Relaxed surfaces of ScAl2B6 (Pbam)

Miller indices refer to the conventional cell with roughly a = 8.8 Å, b = 11.1 Å, c = 3.3 Å. A slab's termination, or an adsorbate's site, needn't be the most stable one. Unless it was free, the lattice is the bulk crystal's, which may come from another functional.

A (231) slab (40 Al, 120 B and 20 Sc atoms), relaxed in r2SCAN:
180
Lattice="11.0517 0 0 -4.9764 13.6242 0 0 0 24.8872" pbc="T T F"
B 9.693 2.04 7.626
Al 0.468 3.409 7.564
B 2.548 4.021 7.647
B 1.609 5.326 7.671
Al 0.91 10.169 7.732
B 1.796 12.116 7.678
Al 3.906 6.097 7.763
B 6.083 6.626 7.763
B 5.182 7.966 7.782
B -0.667 8.545 7.773
B 2.933 10.938 7.776
Al 7.531 2.295 7.918
B 8.142 4.56 8.036
Sc 7.797 8.656 7.957
Al 3.221 8.787 8.029
B -2.517 11.064 8.025
Sc 4.253 13.234 7.951
B 5.3 1.014 8.062
Al 6.452 11.343 8.11
Al -0.387 12.575 8.057
B -4.173 13.431 8.086
B 0.099 1.293 8.29
Al 6.035 4.543 8.258
Sc -0.746 6.128 8.312
B -1.227 10.108 8.326
B 6.675 0.021 8.41
Sc 2.846 1.503 8.392
B 9.456 3.629 8.354
B 3.926 3.782 8.541
B 7.613 6.117 8.472
B 1.823 6.738 8.619
B 5.106 2.537 8.736
B 0.816 8.11 8.673
B 5.411 9.382 8.693
B 4.349 10.819 8.707
B -2.762 12.647 8.675
B 0.625 2.414 9.621
B 7.731 0.52 9.702
B -0.42 3.833 9.662
B -0.146 10.626 9.722
Al 9.545 1.847 9.783
Al 1.835 4.519 9.776
B 4.165 5.093 9.806
B 8.36 6.986 9.81
B 3.151 6.48 9.886
Al -1.049 8.562 9.916
B 1.046 9.39 9.916
B 6.564 9.572 10.003
B -1.72 13.154 10.036
B 6.168 3.061 10.08
Sc 2.228 11.632 10.11
B 4.894 11.878 10.067
Sc 5.731 7.12 10.156
Al 5.39 0.711 10.265
Al -2.497 10.932 10.269
B 7.425 2.063 10.547
Sc 8.269 4.491 10.514
B 7.827 8.568 10.479
B -0.36 12.092 10.542
B 4.175 13.369 10.487
Sc -4.232 13.606 10.565
B 1.888 2.272 10.702
Al 4 3.07 10.669
B 5.632 4.618 10.696
Al 4.442 9.761 10.699
B -0.21 5.12 10.767
B -1.231 6.514 10.804
Al 1.127 7.134 10.801
B 3.063 1.004 10.897
B 3.378 7.794 10.947
B 6.296 11.099 10.86
B 2.321 9.235 10.983
B 9.674 0.846 11.78
B 8.609 2.269 11.811
B -2.171 9.061 11.839
B 0.681 12.588 11.842
Al 7.513 0.275 11.929
Al -0.181 2.989 11.883
B 2.145 3.563 11.917
B 1.132 4.97 11.965
B 6.358 5.45 12.002
Al 7.982 6.986 12.045
B -0.984 7.802 12.025
B 4.127 1.5 12.227
B 4.561 8.009 12.194
Sc 0.19 10.096 12.202
B -3.716 11.607 12.178
Sc 3.71 5.581 12.259
B 2.867 10.327 12.252
Al -1.613 12.777 12.411
Al 6.589 9.363 12.476
Sc 6.242 2.935 12.629
B 2.109 11.813 12.635
B 5.392 0.507 12.694
B 5.826 7.016 12.66
B -2.359 10.533 12.709
Sc 4.786 12.044 12.685
Al 1.97 1.529 12.843
B -0.115 0.714 12.862
B 3.595 3.066 12.886
B 8.82 3.546 12.922
B 7.807 4.953 12.97
Al -0.918 5.527 13.004
Al 2.44 8.241 12.958
B 4.295 9.552 13.046
B -3.904 13.08 13.049
B 1.343 6.247 13.076
B 0.279 7.67 13.107
B 6.574 0.722 13.941
B 2.656 12.905 13.904
B 6.89 7.512 13.991
B -1.319 11.041 14.027
Al 8.826 1.382 14.086
B 0.132 2.001 14.084
B -0.889 3.396 14.12
B 4.32 3.897 14.191
Al 5.953 5.446 14.219
B 8.065 6.244 14.185
Al 0.535 12.379 14.188
B 2.528 6.453 14.34
Sc -1.844 8.534 14.322
B 5.336 10.048 14.345
Sc 1.684 4.025 14.373
B 0.801 8.771 14.4
B -2.851 13.572 14.408
Al 4.563 7.805 14.623
Al -3.578 11.208 14.618
Sc 4.222 1.396 14.731
B 3.785 5.455 14.807
B 0.083 10.262 14.82
Sc 2.749 10.508 14.777
B 6.696 8.986 14.851
B -1.588 12.568 14.884
B 6.802 2.036 15.001
B 3.931 12.75 14.971
Al 6.025 13.578 14.971
B 1.592 1.53 15.077
B 5.787 3.423 15.081
Al 8.118 3.997 15.111
Al 0.407 6.669 15.104
B -0.679 4.683 15.225
B 2.222 7.996 15.185
B 5.122 11.514 15.165
B -1.724 6.102 15.266
B 9.137 0.406 16.214
B 4.847 5.979 16.152
B -3.314 9.493 16.213
B 0.627 11.321 16.18
B -0.435 12.758 16.194
B 8.13 1.777 16.268
B 6.026 4.734 16.347
B 2.34 2.399 16.415
B 0.497 4.887 16.533
Sc 7.107 7.013 16.495
B 3.277 8.495 16.478
Sc -0.353 2.388 16.575
Al 3.917 3.973 16.629
B -1.198 7.223 16.597
B 6.203 12.032 16.561
B 4.652 7.502 16.825
B -1.903 8.709 16.801
Al 5.364 9.565 16.83
Al -1.475 10.797 16.778
B 1.81 3.955 16.851
Sc 0.723 8.906 16.936
B -3.558 11.076 16.862
Al 1.755 13.353 16.858
Sc -2.821 13.484 16.93
Al 2.421 6.221 16.97
B 4.771 0.55 17.105
B 3.87 1.89 17.125
Al 6.046 2.419 17.124
B 2.043 11.202 17.111
B 5.643 13.595 17.114
B 8.343 3.19 17.216
B 7.405 4.495 17.241
B 3.18 10.024 17.209
Al 4.066 11.971 17.155
Al -1.567 5.107 17.324
B 0.26 6.476 17.261

A (311) slab (40 Al, 120 B and 20 Sc atoms), relaxed in r2SCAN:
180
Lattice="11.5328 0 0 -2.9109 13.0238 0 0 0 25.0413" pbc="T T F"
Al -0.557 12.346 7.613
B 1.481 1.452 7.657
B 0.909 6.025 7.664
Al -1.137 6.598 7.702
B -0.548 10.174 7.652
B 0.972 10.686 7.744
B 2.453 6.465 7.824
Al 1.027 8.268 7.806
Al 10.958 2.334 7.949
B 5.925 7.709 7.92
B 7.377 8.43 7.859
Al 5.817 9.902 7.939
B 10.316 0.162 8.044
Sc 2.351 3.769 7.99
B 9.888 4.555 7.994
Al 3.8 8.089 8.037
B 4.69 11.928 8.001
Al 8.251 1.064 8.137
B 4.471 2.208 8.12
B 7.184 3.31 8.184
Al 5.231 4.187 8.162
Sc 7.691 5.771 8.191
B 0.42 0.252 8.35
B 3.106 1.303 8.338
B 0.01 4.762 8.407
Sc 8.588 10.632 8.377
B -1.151 8.837 8.479
Sc 2.39 12.707 8.466
B 8.787 3.465 8.64
B 8.84 8.033 8.611
B 6.357 11.988 8.555
B 6.044 2.148 8.736
B 2.235 10.04 8.697
B 3.682 5.78 8.782
B 5.356 6.407 8.831
B 3.842 10.617 8.797
B 2.963 0.032 9.72
B 0.57 3.778 9.718
B -1.605 12.454 9.658
Al 1.419 1.674 9.801
B -0.032 8.288 9.791
Al 0.078 10.665 9.812
B 1.586 8.825 9.942
B 6.506 10.779 9.942
B 6.58 1.163 10.049
B 9.372 2.406 9.988
B 8.981 6.912 10.047
B 3.543 4.567 10.11
B 4.947 9.995 10.074
Al 9.966 4.828 10.206
B 6.208 5.645 10.191
Sc 1.43 6.178 10.159
Al 4.796 12.206 10.154
Sc 6.75 8.164 10.336
Al 7.212 3.521 10.396
Sc 10.523 0.017 10.532
B -0.549 2.608 10.48
B 2.166 3.654 10.53
Sc 4.236 2.051 10.631
B -0.898 7.072 10.649
Al -1.978 9.003 10.568
B 8.263 1.307 10.67
B -2.092 11.233 10.7
B 7.836 5.837 10.763
Al 4.25 6.597 10.797
B 5.092 4.5 10.911
B 7.874 10.427 10.873
Al 2.761 10.526 10.938
B 1.193 12.427 10.863
B 2.811 12.967 10.98
B 2.726 8.197 11.052
B 4.418 8.796 11.12
B 0.329 1.798 11.761
Al 2.026 0.01 11.906
B 2.002 2.411 11.851
Al 0.449 4.047 11.94
B -0.385 6.122 11.935
B -0.977 10.618 11.941
B 8.419 0.127 12.043
B 0.648 11.155 12.042
B 8.405 4.779 12.098
B 5.606 3.55 12.197
B 8.025 9.26 12.236
B 3.938 12.34 12.21
Al 6.697 1.56 12.264
B 2.577 6.929 12.314
Sc 0.495 8.514 12.307
B 5.279 7.982 12.392
Sc 5.782 10.543 12.449
Al 8.994 7.079 12.459
Sc 9.521 2.403 12.592
B 10.024 4.963 12.649
Al 6.309 5.866 12.583
Sc 3.276 4.431 12.735
B 1.193 6.016 12.727
B 11.366 0.605 12.831
B 7.278 3.685 12.806
B -1.836 9.396 12.845
Al 8.606 11.385 12.777
B 6.898 8.166 12.944
B 3.122 1.79 12.999
B 6.884 12.819 12.999
B 4.748 2.328 13.1
B 4.155 6.823 13.106
Al 3.321 8.898 13.102
Al 1.744 12.936 13.135
B 1.769 10.535 13.19
B 3.442 11.147 13.28
B -0.648 4.15 13.921
B 1.045 4.749 13.989
Al 1.009 2.419 14.103
B -1.322 8.445 14.131
B -1.952 13.002 14.061
B 2.577 0.518 14.179
B 7.429 2.519 14.169
Al -0.479 6.349 14.244
B 5.863 1.712 14.341
B 7.467 7.108 14.279
B 4.668 5.874 14.393
Sc -0.466 10.894 14.411
B 7.04 11.638 14.371
Al 5.748 3.943 14.473
B 1.605 9.291 14.512
Sc 4.78 12.928 14.509
Al 8.091 9.424 14.645
B 4.319 10.337 14.562
Sc 8.553 4.781 14.706
Al 5.337 8.117 14.835
Al 10.507 0.739 14.887
Sc 2.34 6.767 14.883
B 9.095 7.3 14.85
B 0.227 8.379 14.931
B 10.356 2.95 14.967
B 6.322 6.033 14.994
B 8.723 11.782 14.992
B 8.798 2.167 15.099
B 2.184 4.12 15.099
B 5.931 10.539 15.054
Al 3.692 2.28 15.23
Al 2.352 11.271 15.24
B 3.802 4.657 15.251
B 3.2 9.167 15.324
B 0.807 12.913 15.321
B 5.376 0.491 15.384
B -0.072 2.329 16.244
B 9.947 6.538 16.21
B 1.535 2.905 16.344
B 0.088 7.165 16.259
B -2.274 10.797 16.306
B 6.463 4.912 16.431
B 6.517 9.48 16.401
B 8.946 0.957 16.487
Sc 1.38 0.239 16.576
B 4.921 4.108 16.563
B 3.76 8.183 16.634
Sc 6.715 2.313 16.664
B 0.664 11.642 16.704
B 3.35 12.693 16.692
Sc 7.613 7.175 16.851
Al -1.461 8.758 16.88
B 8.119 9.635 16.857
B -0.701 10.737 16.922
Al 7.052 11.881 16.904
B 10.614 1.017 17.04
Al -0.029 4.857 17.004
B 5.415 8.39 17.047
B 4.988 12.783 16.997
Al 9.486 3.043 17.103
B 9.378 5.236 17.121
Sc 1.419 9.176 17.051
Al 4.346 10.611 17.092
B 7.926 4.515 17.182
Al 2.743 4.678 17.235
B 1.318 6.48 17.217
B 2.798 2.259 17.297
Al 4.907 6.348 17.339
Al 4.327 0.6 17.428
B 4.319 2.771 17.389
B 2.861 6.92 17.377
B 2.289 11.494 17.385

A (031) slab (40 Al, 120 B and 20 Sc atoms), relaxed in r2SCAN with the first 70 atoms held:
180
Lattice="8.7965 0 0 0 14.9174 0 0 0 27.9708" pbc="T T F"
B 4.593 4.702 11.616
B 0.463 9.821 11.749
B 1.78 4.902 11.797
B 6.669 0.058 11.914
Sc 5.961 2.539 11.91
Sc 1.563 7.459 11.862
B 2.271 9.941 11.858
B 4.861 0.178 12.023
B 6.178 5.097 11.975
Al 0.479 2.835 12.179
B 0.194 5.297 12.157
B 0.852 0.494 12.311
B 3.271 5.575 12.41
Al 5.641 13.023 12.4
Al 3.155 3.309 12.61
B 5.526 10.757 12.6
B 7.944 0.92 12.699
Al 8.318 13.497 12.831
B 8.602 11.035 12.853
B 3.935 1.237 12.986
B 2.618 11.235 13.035
B 2.127 1.357 13.096
Sc 7.234 8.873 13.148
Sc 2.836 13.793 13.1
B 6.526 6.391 13.152
B 7.017 11.43 13.212
B 8.333 6.511 13.261
Al 3.92 9.169 13.417
B 4.204 11.63 13.394
B 3.546 6.828 13.549
Al 7.553 4.439 13.638
B 1.127 11.908 13.647
B 7.669 2.173 13.838
Al 1.243 9.642 13.847
B 5.25 7.254 13.936
B 4.593 2.451 14.091
Al 4.877 4.913 14.068
B 0.463 7.57 14.224
B 1.78 2.651 14.272
Sc 1.563 5.209 14.337
B 2.271 7.691 14.333
Sc 5.961 0.289 14.385
B 6.178 2.846 14.45
B 6.669 12.724 14.389
B 4.861 12.845 14.498
B 0.194 3.046 14.632
Al 0.479 0.585 14.654
B 0.852 13.161 14.786
B 3.271 3.324 14.885
Al 5.641 10.773 14.875
Al 3.155 1.058 15.085
B 5.526 8.507 15.075
B 7.944 13.587 15.174
B 8.602 8.785 15.328
Al 8.318 11.246 15.306
B 2.618 8.985 15.51
B 3.935 13.904 15.461
B 6.526 4.141 15.627
Sc 7.234 6.622 15.623
Sc 2.836 11.542 15.575
B 2.127 14.024 15.571
B 8.333 4.261 15.736
B 7.017 9.18 15.687
Al 3.92 6.918 15.892
B 4.204 9.38 15.869
B 3.546 4.577 16.024
Al 7.553 2.189 16.113
B 1.127 9.658 16.122
Al 1.243 7.392 16.322
B 7.669 14.84 16.313
Al 5.635 2.504 7.338
B 5.516 0.248 7.813
Al 8.421 2.875 7.969
B 8.573 0.516 8.124
B 2.638 0.723 8.282
B 7.003 0.941 8.29
Sc 2.727 3.156 8.287
Sc 7.171 13.353 8.289
Al 0.523 5.577 8.418
B 6.557 10.877 8.365
B 8.192 10.998 8.433
Al 3.977 13.728 8.393
B 4.198 1.19 8.457
Al 7.537 8.967 8.605
Al 1.271 14.031 8.577
B 1.142 1.368 8.731
B 3.581 11.27 8.755
B 7.648 6.767 8.875
Al 4.798 9.466 8.973
B 5.227 11.759 8.976
B 0.457 12.06 9.212
B 4.602 6.924 9.33
B 6.643 2.351 9.442
Sc 5.93 4.866 9.448
B 1.762 7.252 9.381
Sc 1.612 9.771 9.363
B 2.279 12.17 9.36
B 4.877 2.494 9.517
B 6.176 7.354 9.477
B 0.194 7.625 9.632
B 0.86 2.701 9.888
Al 3.048 5.578 9.931
B 3.26 7.825 9.853
Al 5.627 0.386 9.967
B 5.533 13.015 10.144
B 7.944 3.173 10.223
Al 8.357 0.794 10.367
B 8.606 13.282 10.378
B 3.93 3.523 10.485
B 2.121 3.618 10.622
B 2.604 13.474 10.56
Sc 2.825 1.103 10.707
B 6.538 8.644 10.704
B 8.309 8.797 10.798
Sc 7.204 11.105 10.755
B 7.02 13.662 10.767
B 4.194 13.869 10.931
Al 3.926 11.437 10.963
Al 7.629 6.65 11.091
B 3.534 9.071 11.069
B 1.13 14.138 11.171
B 7.675 4.423 11.362
Al 1.228 11.897 11.352
B 5.251 9.487 11.468
Al 4.876 7.128 11.571
B 5.256 5.032 16.407
Al 4.864 2.649 16.532
B 4.603 0.201 16.572
B 1.775 0.42 16.722
Sc 1.589 2.98 16.728
B 0.476 5.325 16.682
B 2.276 5.461 16.776
B 6.674 10.49 16.836
Sc 5.98 12.951 16.808
B 6.195 0.601 16.928
B 4.866 10.577 16.973
B 0.189 0.802 17.104
Al 0.437 13.291 17.126
B 0.85 10.923 17.241
B 3.262 1.07 17.35
Al 5.638 8.485 17.391
Al 3.169 13.702 17.528
B 5.532 6.249 17.614
B 7.934 11.384 17.598
B 8.593 6.519 17.829
Al 8.321 8.849 17.791
B 3.916 11.61 17.917
B 2.642 6.735 17.993
Sc 2.806 9.248 17.976
B 2.141 11.761 17.995
B 6.516 1.919 18.118
Sc 7.192 4.34 18.117
B 7.011 6.92 18.214
B 8.339 2.03 18.262
B 4.217 7.133 18.395
B 3.562 2.338 18.509
Al 4.017 4.649 18.553
B 1.154 7.396 18.624
B 5.219 2.822 18.727
B 7.666 12.679 18.77
Al 7.517 0.037 18.912
Al 1.245 5.158 18.858
B 0.599 3.116 19.03
Al 4.824 0.349 19.128
B 2.237 3.235 19.11
B 4.6 12.835 19.064
Sc 1.619 0.744 19.203
B 1.783 13.134 19.195
B 6.163 13.317 19.216
B 6.702 8.303 19.323
Sc 6.132 10.708 19.289
B 0.213 13.547 19.362
B 4.931 8.43 19.475
Al 0.393 11.001 19.618
B 0.831 8.729 19.689
B 3.278 13.804 19.691
B 7.996 9.252 19.896
Al 3.099 11.55 20.036
B 3.717 9.22 20.24
B 2.182 9.608 20.335

A (001) slab (32 Al, 96 B and 16 Sc atoms), relaxed in r2SCAN with the first 72 atoms held:
144
Lattice="8.7965 0 0 0 11.037 0 0 0 26.6082" pbc="T T F"
Sc 7.234 0.955 10.795
Al 3.92 1.355 10.795
Al 1.243 1.995 10.795
Al 5.641 3.523 10.795
Al 8.318 4.163 10.795
Sc 2.836 4.563 10.795
Sc 5.961 6.474 10.795
Al 0.479 6.874 10.795
Al 3.155 7.514 10.795
Al 7.553 9.042 10.795
Al 4.877 9.682 10.795
Sc 1.563 10.082 10.795
B 5.25 0.288 12.468
B 0.463 0.716 12.468
B 2.271 0.878 12.468
B 5.526 1.981 12.468
B 8.602 2.357 12.468
B 2.618 2.627 12.468
B 7.017 2.891 12.468
B 4.204 3.161 12.468
B 1.127 3.537 12.468
B 6.669 4.64 12.468
B 4.861 4.803 12.468
B 0.852 5.23 12.468
B 7.944 5.807 12.468
B 3.935 6.234 12.468
B 2.127 6.397 12.468
B 7.669 7.5 12.468
B 4.593 7.875 12.468
B 1.78 8.146 12.468
B 6.178 8.41 12.468
B 0.194 8.68 12.468
B 3.271 9.056 12.468
B 6.526 10.159 12.468
B 8.333 10.321 12.468
B 3.546 10.749 12.468
Sc 7.234 0.955 14.14
Al 3.92 1.355 14.14
Al 1.243 1.995 14.14
Al 5.641 3.523 14.14
Al 8.318 4.163 14.14
Sc 2.836 4.563 14.14
Sc 5.961 6.474 14.14
Al 0.479 6.874 14.14
Al 3.155 7.514 14.14
Al 7.553 9.042 14.14
Al 4.877 9.682 14.14
Sc 1.563 10.082 14.14
B 5.25 0.288 15.813
B 0.463 0.716 15.813
B 2.271 0.878 15.813
B 5.526 1.981 15.813
B 8.602 2.357 15.813
B 2.618 2.627 15.813
B 7.017 2.891 15.813
B 4.204 3.161 15.813
B 1.127 3.537 15.813
B 6.669 4.64 15.813
B 4.861 4.803 15.813
B 0.852 5.23 15.813
B 7.944 5.807 15.813
B 3.935 6.234 15.813
B 2.127 6.397 15.813
B 7.669 7.5 15.813
B 4.593 7.875 15.813
B 1.78 8.146 15.813
B 6.178 8.41 15.813
B 0.194 8.68 15.813
B 3.271 9.056 15.813
B 6.526 10.159 15.813
B 8.333 10.321 15.813
B 3.546 10.749 15.813
Al 1.225 1.982 7.275
Al 5.624 3.536 7.275
Al 3.173 7.501 7.275
Al 7.571 9.055 7.275
Al 3.919 1.352 7.45
Al 8.317 4.166 7.45
Al 0.48 6.871 7.45
Al 4.878 9.685 7.45
Sc 7.183 0.954 7.523
Sc 2.784 4.565 7.523
Sc 6.012 6.472 7.523
Sc 1.614 10.083 7.523
B 0.464 0.717 9.094
B 2.257 0.869 9.149
B 5.525 1.988 9.141
B 8.592 2.352 9.126
B 2.605 2.629 9.117
B 7.003 2.89 9.117
B 4.194 3.167 9.126
B 1.127 3.53 9.141
B 6.655 4.65 9.149
B 4.863 4.801 9.094
B 3.934 6.236 9.094
B 2.141 6.387 9.149
B 7.67 7.507 9.141
B 4.603 7.87 9.126
B 1.793 8.147 9.117
B 6.191 8.408 9.117
B 0.204 8.685 9.126
B 3.272 9.049 9.141
B 6.539 10.168 9.149
B 8.332 10.32 9.094
B 5.263 0.296 9.161
B 0.865 5.222 9.161
B 7.931 5.815 9.161
B 3.533 10.741 9.161
Al 1.248 1.998 17.503
Al 5.646 3.521 17.503
Al 3.151 7.516 17.503
Al 7.549 9.039 17.503
Sc 7.228 0.961 17.679
Al 3.924 1.374 17.658
Al 8.322 4.145 17.658
Sc 2.83 4.557 17.679
Sc 5.967 6.48 17.679
Al 0.474 6.892 17.658
Al 4.873 9.663 17.658
Sc 1.568 10.076 17.679
B 5.255 0.292 19.076
B 0.468 0.714 19.064
B 2.26 0.885 19.097
B 5.523 1.994 19.084
B 8.622 2.372 19.102
B 2.623 2.596 19.092
B 7.022 2.923 19.092
B 4.223 3.146 19.102
B 1.124 3.525 19.084
B 6.659 4.633 19.097
B 4.866 4.804 19.064
B 0.857 5.227 19.076
B 7.94 5.81 19.076
B 3.93 6.233 19.064
B 2.138 6.404 19.097
B 7.672 7.512 19.084
B 4.573 7.891 19.102
B 1.775 8.114 19.092
B 6.173 8.441 19.092
B 0.175 8.665 19.102
B 3.274 9.043 19.084
B 6.536 10.152 19.097
B 8.329 10.323 19.064
B 3.541 10.745 19.076

A (221) slab (40 Al, 120 B and 20 Sc atoms), relaxed in r2SCAN with the first 70 atoms held:
180
Lattice="11.0517 0 0 4.0502 12.2545 0 0 0 27.4948" pbc="T T F"
B 9.121 1.687 11.434
Sc 0.694 1.949 11.443
B 10.098 9.882 11.546
B 3.067 3.002 11.621
B 4.642 0.437 11.714
Al 7.991 9.096 11.721
B 4.572 10.12 11.661
Al 6.621 11.502 11.724
B 6.358 7.571 11.939
B 12.193 7.083 11.965
Sc 3.733 7.741 12.137
Al 10.883 5.123 12.246
B 2.156 5.697 12.153
B 4.296 11.787 12.232
B 8.592 4.403 12.298
B 5.834 9.222 12.293
Al 13.517 10.472 12.385
B 9.644 2.992 12.505
B 11.36 9.946 12.643
Al 7.488 2.466 12.763
B 5.657 1.152 12.917
B 4.119 3.717 12.855
Al 10.121 7.816 12.902
B 12.412 8.536 12.851
Sc 6.22 5.198 13.011
B 7.796 7.241 12.995
B 3.595 5.368 13.21
B 8.811 5.855 13.183
B 1.261 0.247 13.434
Al 3.332 1.437 13.424
Al 1.962 3.842 13.427
B 5.38 2.819 13.487
B 6.886 9.937 13.527
B 10.906 3.056 13.602
Sc 9.258 10.99 13.705
B 11.883 11.252 13.715
B 7.096 0.53 13.832
Sc 9.721 0.792 13.841
B 8.073 8.725 13.944
B 1.041 1.845 14.019
Al 5.966 7.939 14.119
B 13.599 8.963 14.059
Al 4.595 10.345 14.122
B 6.667 11.534 14.113
B 4.332 6.414 14.337
B 10.168 5.926 14.363
Sc 12.759 6.584 14.535
Al 8.858 3.966 14.644
B 11.183 4.54 14.551
B 13.322 10.63 14.63
B 6.567 3.246 14.696
B 3.809 8.065 14.691
Al 11.492 9.315 14.783
B 7.619 1.835 14.903
B 9.335 8.789 15.041
Al 5.462 1.309 15.161
B 10.387 7.379 15.249
B 2.094 2.56 15.253
Al 8.096 6.659 15.3
B 7.682 12.249 15.315
Sc 4.195 4.041 15.409
B 5.771 6.084 15.393
B 1.57 4.211 15.608
B 6.786 4.698 15.581
Al 1.307 0.28 15.822
Al 10.988 2.685 15.825
B 14.337 11.345 15.832
B 3.355 1.662 15.885
B 4.861 8.78 15.925
B 8.881 1.899 16
Al 3.672 7.229 7.523
B 12.543 6.591 7.771
Al 11.472 4.726 7.934
B 2.483 5.32 7.957
B 9.673 3.421 8.226
B 8.13 6.023 8.203
Al 13.877 10.084 8.24
Al 6.025 6.192 8.437
Sc 10.282 7.49 8.379
B 11.749 9.482 8.395
Al 4.853 11.663 8.372
Al 7.484 3.758 8.517
B 12.739 8.153 8.452
B 7.724 7.539 8.569
B 9.425 5.095 8.657
B 5.311 2.511 8.83
B 3.946 5.323 8.777
B 10.857 12.248 8.906
Sc 9.312 1.072 8.958
B 0.867 1.378 9.034
B 11.142 2.828 9.049
Al 9.904 10.335 8.958
Sc 2.859 3.057 9.078
B 12.027 11.044 9.149
Al 4.607 0.487 9.18
B 5.134 4.141 9.202
B 6.688 1.588 9.362
B 6.634 11.297 9.357
B 8.411 8.742 9.505
B 3.172 8.214 9.619
Sc 5.809 8.931 9.662
B 2.229 0.661 9.801
B 4.173 6.848 9.791
Al 12.861 6.234 9.934
B 7.87 10.39 9.908
B 10.593 5.545 9.951
B 11.64 4.155 10.155
B 13.381 11.115 10.254
Al 9.515 3.629 10.383
B 7.719 2.306 10.536
B 6.151 4.887 10.458
Al 12.072 9.044 10.55
B 3.384 9.704 10.453
B 9.809 8.402 10.648
Sc 8.257 6.346 10.706
B 5.642 6.536 10.781
B 10.816 7.008 10.827
Al 5.375 2.609 11.045
Al 4.008 5.008 11.019
B 3.258 1.389 11.054
B 7.409 3.98 11.093
B 8.918 11.079 11.149
B 1.88 4.208 11.212
B 9.888 0.15 11.308
Sc 11.292 12.16 11.342
Sc 7.201 9.849 16.061
B 9.839 10.098 16.094
B 9.097 11.634 16.227
Sc 11.748 11.883 16.197
B 10.054 0.694 16.413
B 6.034 7.574 16.351
B 11.564 7.807 16.448
Al 3.927 6.767 16.537
Al 13.604 9.17 16.489
B 4.66 10.39 16.498
B 8.159 4.776 16.719
B 2.31 5.268 16.724
Sc 10.713 5.442 16.832
B 9.177 3.386 16.893
B 11.25 9.478 17.002
B 4.532 2.086 17.125
Al 6.807 2.725 17.067
B 12.841 6.913 17.054
Al 9.453 8.156 17.159
B 5.59 0.658 17.347
B 7.328 7.643 17.396
B 11.135 1.389 17.648
B 8.37 6.238 17.6
Al 6.046 5.469 17.667
B 5.706 11.126 17.733
Sc 2.116 2.883 17.8
B 3.725 4.911 17.834
Al 3.495 0.263 18.029
B 10.585 3.057 18.029
B 4.734 3.546 18.001
B 1.404 0.53 18.104
B 12.295 10.195 18.174
B 2.819 7.655 18.33
Al 14.361 11.305 18.35
B 6.944 0.743 18.429
B 7.125 10.473 18.446
Al 9.063 1.452 18.545
Sc 5.072 8.754 18.463
B 7.844 8.981 18.505
Sc 9.732 10.678 18.572
B 12.163 11.791 18.629
B 13.668 9.279 18.696
B 3.988 6.47 18.789
B 9.544 6.687 18.903
B 11.311 4.255 18.97
Al 1.915 5.629 18.97
Al 11.498 8.048 19.017
B 7.22 2.287 19.148
B 6.247 3.6 19.104
Sc 8.729 4.276 19.169
B 10.861 5.767 19.328
B 9.31 8.372 19.309
B 5.436 6.428 19.623
Al 7.488 7.076 19.581
B 6.344 5.152 19.767
